Relaxed crystal structures

GaBO3 (P3121), relaxed in HSE06:
{"group": "P3_121", "cell": {"a": 4.691, "c": 8.773}, "sites": [["Ga", "3a", 0.1727, 0, "1/3"], ["B", "3b", 0.4284, 0, "5/6"], ["O", "3b", 0.1251, 0, "5/6"], ["O", "6c", 0.2133, 0.6625, 0.2626]]}
